Relaxed structures from a DFT study of Mg substituting for Co at the Σ11 (113)[1-10] symmetric tilt grain boundary in fluorite CoSi2

They can include metastable forms and reference structures, such as a clean host or a free molecule. Learned potentials proposed many of the starting structures, and made any amorphous part.

A slab (59 Co, 1 Mg and 120 Si atoms, net moment 0.7 μB), relaxed in r2SCAN with the first 26 atoms held:
180
Lattice="9.3966 6.233 0 -5.638 6.233 0 0 0 36.9" pbc="T T F"
Si 1.898 6.158 16.86
Si 3.777 12.391 16.86
Si -1.894 6.297 16.988
Si 5.623 6.297 16.988
Co -0.006 2.196 17.152
Co 1.874 8.429 17.152
Si -3.769 4.502 17.34
Si 3.748 4.502 17.34
Si -0.004 4.662 17.339
Si 1.875 10.895 17.339
Co -3.834 6.801 18.39
Co 3.683 6.801 18.39
Co 0.057 6.857 18.439
Co 7.574 6.857 18.439
Si -1.757 2.994 18.504
Si 1.75 2.966 18.503
Si 0.123 9.226 18.504
Si 3.63 9.199 18.503
Si -3.775 4.689 19.567
Si 3.742 4.689 19.567
Si 0.009 4.753 19.599
Si 1.889 10.986 19.599
Si -1.894 6.41 19.857
Si 5.624 6.41 19.857
Si 0.006 0.122 19.954
Si 1.886 6.355 19.954
Mg 2.508 4.012 6.414
Si -0.127 3.259 6.482
Si 1.793 9.515 6.461
Co 0.113 5.495 6.843
Co 7.522 5.535 6.844
Si 0.09 7.84 7.178
Si 7.597 7.831 7.225
Si 3.668 8.055 7.247
Si 1.739 1.546 7.279
Si -1.761 6.135 7.922
Si 5.711 6.12 7.985
Si 1.915 6.191 7.969
Si 3.75 12.386 7.957
Co -1.933 8.419 8.179
Co 5.612 8.372 8.262
Co 1.879 8.396 8.545
Co -0.01 2.18 8.559
Si -3.779 4.374 8.723
Si 0.019 4.425 8.8
Si 3.77 4.409 8.77
Si 1.886 10.649 8.785
Si -1.94 2.722 9.584
Si 1.914 2.731 9.613
Si -0.063 8.946 9.56
Si 3.787 8.961 9.632
Co -1.922 5.023 9.891
Co 5.603 4.999 9.937
Co 1.913 5.008 9.971
Co 3.788 11.229 9.952
Si -1.895 7.29 10.301
Si 5.629 7.278 10.344
Si -0.008 0.999 10.445
Si 1.873 7.245 10.46
Si -0.019 5.575 11.12
Si 7.506 5.573 11.127
Si -3.752 5.571 11.169
Si 3.766 5.575 11.198
Co 1.902 1.593 11.604
Co -0.047 7.826 11.587
Co 3.778 7.824 11.624
Co 7.489 7.825 11.6
Si -1.895 3.882 11.943
Si 1.889 3.875 11.974
Si 5.623 3.871 11.967
Si 3.766 10.111 11.969
Si -0.008 2.161 12.79
Si -1.885 8.394 12.831
Si 1.859 8.395 12.789
Si 5.64 8.394 12.831
Co -0.011 4.467 13.113
Co 1.875 10.7 13.12
Co 3.757 4.448 13.19
Co -3.759 4.45 13.174
Si -3.765 6.716 13.612
Si -0.003 6.719 13.605
Si 3.751 6.713 13.626
Si 7.519 6.718 13.613
Si -1.877 5.024 14.342
Si 1.861 5.027 14.339
Si 5.643 5.025 14.35
Si 3.748 11.261 14.339
Co -0.003 1.048 14.874
Co -1.881 7.259 14.885
Co 1.869 7.282 14.873
Co 5.638 7.262 14.887
Si 3.762 3.31 15.141
Si -0.011 3.356 15.059
Si 5.642 9.548 15.135
Si 1.868 9.589 15.062
Si 1.946 1.594 16.058
Si -0.082 7.849 16.075
Si 3.824 7.829 16.057
Si 7.438 7.85 16.073
Co -1.856 3.931 16.398
Co 1.845 3.88 16.381
Co 5.661 3.928 16.402
Co 3.724 10.114 16.381
Co 1.869 4.016 20.519
Co -1.876 4.077 20.499
Co 5.641 4.078 20.501
Co 3.748 10.25 20.517
Si 1.877 1.738 20.763
Si -0.006 8 20.758
Si 3.759 7.971 20.758
Si 7.512 7.999 20.759
Si -0.013 3.452 21.746
Si 3.763 3.461 21.745
Si 1.868 9.688 21.747
Si 5.643 9.691 21.742
Co -1.882 7.416 21.931
Co 1.878 7.413 21.946
Co 5.636 7.414 21.93
Co -0.005 1.178 21.952
Si -1.888 5.171 22.519
Si 1.879 5.162 22.513
Si 5.631 5.171 22.522
Si 3.753 11.396 22.51
Si 3.761 6.847 23.204
Si -3.758 6.853 23.214
Si -0.004 6.856 23.212
Si 7.509 6.859 23.22
Co -3.769 4.592 23.718
Co 0.001 4.597 23.702
Co 3.755 4.596 23.728
Co 1.875 10.835 23.711
Si -0.011 2.299 24.017
Si -1.893 8.526 24.029
Si 1.878 8.536 24.005
Si 5.628 8.52 24.028
Si -1.875 4.011 24.872
Si 1.87 4.006 24.896
Si 5.64 4.032 24.899
Si 3.748 10.244 24.887
Co 1.839 1.721 25.24
Co 3.728 7.937 25.222
Co 0.023 7.978 25.221
Co 7.526 7.964 25.242
Si -3.779 5.711 25.701
Si 0.025 5.726 25.675
Si 3.752 5.698 25.726
Si 7.535 5.72 25.691
Si -1.884 7.372 26.37
Si 5.628 7.407 26.43
Si -0.018 1.169 26.506
Si 1.861 7.41 26.499
Co -1.828 5.147 26.868
Co 1.844 5.14 26.94
Co 5.678 5.172 26.937
Co 3.721 11.358 26.946
Si -1.872 2.87 27.234
Si 0.043 9.111 27.217
Si 3.697 9.062 27.17
Si 1.804 2.852 27.259
Si -3.677 4.648 28.019
Si -0.021 4.528 28.139
Si 3.772 4.562 28.075
Si 1.809 10.783 28.175
Co -1.881 8.546 28.25
Co 5.571 8.631 28.34
Co -0.056 2.276 28.58
Co 1.874 8.533 28.578
Si 0.041 0.058 28.93
Si -1.824 6.306 28.913
Si 1.963 6.281 28.867
Si 5.64 6.369 28.906
Co 3.789 10.209 29.233
Si 1.985 1.791 29.608
Si -0.108 8.092 29.561
Si 7.388 8.058 29.578
Si 3.788 7.93 29.686
Co -3.73 5.727 29.964
Co 3.785 5.678 30.02
Si 3.726 3.405 30.363
Si 5.818 9.773 30.393

A slab (60 Co and 120 Si atoms, net moment 1.6 μB), relaxed in r2SCAN with the first 26 atoms held:
180
Lattice="9.3966 6.233 0 -5.638 6.233 0 0 0 36.9" pbc="T T F"
Si 1.898 6.158 16.86
Si 3.777 12.391 16.86
Si -1.894 6.297 16.988
Si 5.623 6.297 16.988
Co -0.006 2.196 17.152
Co 1.874 8.429 17.152
Si -3.769 4.502 17.34
Si 3.748 4.502 17.34
Si -0.004 4.662 17.339
Si 1.875 10.895 17.339
Co -3.834 6.801 18.39
Co 3.683 6.801 18.39
Co 0.057 6.857 18.439
Co 7.574 6.857 18.439
Si -1.757 2.994 18.504
Si 1.75 2.966 18.503
Si 0.123 9.226 18.504
Si 3.63 9.199 18.503
Si -3.775 4.689 19.567
Si 3.742 4.689 19.567
Si 0.009 4.753 19.599
Si 1.889 10.986 19.599
Si -1.894 6.41 19.857
Si 5.624 6.41 19.857
Si 0.006 0.122 19.954
Si 1.886 6.355 19.954
Si -0.247 3.421 6.475
Si 1.816 9.525 6.484
Co 7.545 5.554 6.846
Co 0.011 5.586 6.886
Si 0.076 7.879 7.234
Si 7.603 7.863 7.2
Si 1.844 1.504 7.308
Si 3.674 7.997 7.251
Co 1.823 3.828 7.613
Si -1.855 6.129 7.946
Si 1.94 6.192 7.853
Si 5.733 6.156 7.969
Si 3.75 12.434 7.966
Co -1.919 8.401 8.299
Co 5.636 8.392 8.263
Co 0.045 2.235 8.486
Co 1.891 8.393 8.567
Si -3.76 4.387 8.735
Si 3.809 4.4 8.686
Si -0.07 4.49 8.834
Si 1.894 10.646 8.777
Si -1.912 2.722 9.576
Si -0.043 8.945 9.593
Si 3.807 8.965 9.617
Si 1.907 2.696 9.696
Co 1.912 4.983 9.903
Co 5.6 5.01 9.902
Co 3.79 11.246 9.928
Co -1.939 5.018 9.953
Si 5.634 7.285 10.335
Si -0.008 1.026 10.416
Si -1.881 7.278 10.354
Si 1.879 7.219 10.456
Si -0.003 5.574 11.133
Si 7.504 5.573 11.111
Si -3.775 5.576 11.188
Si 3.755 5.568 11.162
Co 1.89 1.587 11.636
Co -0.023 7.817 11.605
Co 3.779 7.823 11.615
Co 7.496 7.822 11.584
Si 5.624 3.874 11.95
Si -1.898 3.873 11.967
Si 1.889 3.888 11.965
Si 3.768 10.111 11.96
Si -0.015 2.16 12.799
Si -1.877 8.393 12.831
Si 1.873 8.394 12.793
Si 5.643 8.392 12.825
Co -0.002 4.468 13.115
Co 1.872 10.703 13.103
Co -3.765 4.448 13.182
Co 3.757 4.455 13.17
Si -3.769 6.709 13.632
Si -0.001 6.718 13.622
Si 3.756 6.716 13.618
Si 7.519 6.72 13.604
Si -1.875 5.025 14.346
Si 1.869 5.028 14.343
Si 5.644 5.024 14.342
Si 3.739 11.259 14.34
Co -0.01 1.048 14.878
Co -1.882 7.263 14.888
Co 1.877 7.281 14.873
Co 5.641 7.26 14.883
Si 3.762 3.317 15.132
Si -0.01 3.357 15.061
Si 5.641 9.544 15.136
Si 1.869 9.591 15.057
Si 1.945 1.595 16.062
Si 3.827 7.828 16.056
Si 7.434 7.85 16.079
Si -0.081 7.851 16.075
Co -1.857 3.93 16.399
Co 1.845 3.88 16.381
Co 5.661 3.93 16.397
Co 3.724 10.113 16.381
Co 1.869 4.016 20.518
Co -1.876 4.077 20.498
Co 5.641 4.078 20.5
Co 3.748 10.25 20.517
Si 1.877 1.738 20.764
Si -0.006 7.999 20.758
Si 3.759 7.971 20.758
Si 7.512 7.999 20.759
Si -0.013 3.452 21.746
Si 3.763 3.46 21.745
Si 1.868 9.688 21.747
Si 5.643 9.691 21.742
Co -1.881 7.416 21.932
Co 1.878 7.413 21.946
Co 5.636 7.414 21.93
Co -0.005 1.179 21.952
Si -1.888 5.17 22.518
Si 1.879 5.162 22.513
Si 5.631 5.171 22.522
Si 3.752 11.396 22.51
Si 3.761 6.847 23.203
Si -3.758 6.853 23.214
Si -0.004 6.856 23.212
Si 7.509 6.859 23.22
Co -3.768 4.592 23.718
Co 0.001 4.597 23.702
Co 3.755 4.596 23.728
Co 1.875 10.835 23.71
Si -0.012 2.299 24.017
Si -1.893 8.526 24.029
Si 1.878 8.536 24.005
Si 5.628 8.52 24.028
Si -1.875 4.011 24.873
Si 1.87 4.006 24.896
Si 5.64 4.032 24.899
Si 3.748 10.243 24.886
Co 1.839 1.721 25.239
Co 3.728 7.936 25.221
Co 0.022 7.978 25.221
Co 7.526 7.964 25.242
Si -3.779 5.711 25.701
Si 0.025 5.726 25.675
Si 3.752 5.697 25.726
Si 7.536 5.72 25.691
Si -1.884 7.371 26.369
Si 5.628 7.407 26.43
Si -0.018 1.169 26.506
Si 1.861 7.41 26.499
Co -1.828 5.147 26.869
Co 1.844 5.14 26.941
Co 5.679 5.172 26.937
Co 3.721 11.358 26.945
Si -1.872 2.869 27.234
Si 0.043 9.111 27.217
Si 3.696 9.062 27.169
Si 1.803 2.852 27.259
Si -3.677 4.648 28.02
Si -0.021 4.527 28.138
Si 3.772 4.563 28.075
Co -1.882 8.546 28.249
Si 1.81 10.782 28.174
Co 5.571 8.631 28.34
Co -0.056 2.275 28.58
Co 1.873 8.532 28.578
Si 0.04 0.058 28.929
Si -1.825 6.307 28.913
Si 1.963 6.281 28.867
Si 5.641 6.369 28.907
Co 3.788 10.209 29.233
Si 1.984 1.792 29.607
Si -0.11 8.091 29.561
Si 7.387 8.057 29.579
Si 3.789 7.93 29.684
Co -3.73 5.727 29.964
Co 3.786 5.677 30.02
Si 3.726 3.405 30.361
Si 5.818 9.773 30.392
